Relaxed crystal structures

Rb2NaMnCl6 (I4/m), relaxed in r2SCAN+U:
{"group": "I4/m", "cell": {"a": 7.06, "c": 10.698}, "sites": [["Rb", "4d", 0, 0.5, 0.25], ["Na", "2b", 0, 0, 0.5], ["Mn", "2a", 0, 0, 0], ["Cl", "8h", 0.1867, 0.2695, 0], ["Cl", "4e", 0, 0, 0.2453]]}

Li3MnCl6 (C2), relaxed in r2SCAN+U:
{"group": "C2", "cell": {"a": 6.575, "b": 10.555, "c": 6.348, "beta": 111.87}, "sites": [["Mn", "2a", 0, 0, 0], ["Li", "2a", 0, 0.3433, 0], ["Li", "2b", 0, 0.1458, 0.5], ["Li", "2b", 0, 0.8449, 0.5], ["Cl", "4c", 0.7602, -0.0048, 0.2386], ["Cl", "4c", 0.2054, 0.1614, 0.2435], ["Cl", "4c", 0.2223, 0.8461, 0.2366]]}

MnScCl6 (C2), relaxed in r2SCAN+U:
{"group": "C2", "cell": {"a": 6.446, "b": 10.617, "c": 6.578, "beta": 110.5}, "sites": [["Mn", "2a", 0, 0, 0], ["Sc", "2a", 0, 0.6568, 0], ["Cl", "4c", 0.2069, 0.843, 0.2252], ["Cl", "4c", 0.239, 0.1529, 0.2134], ["Cl", "4c", 0.7558, 0.0121, 0.2404]]}
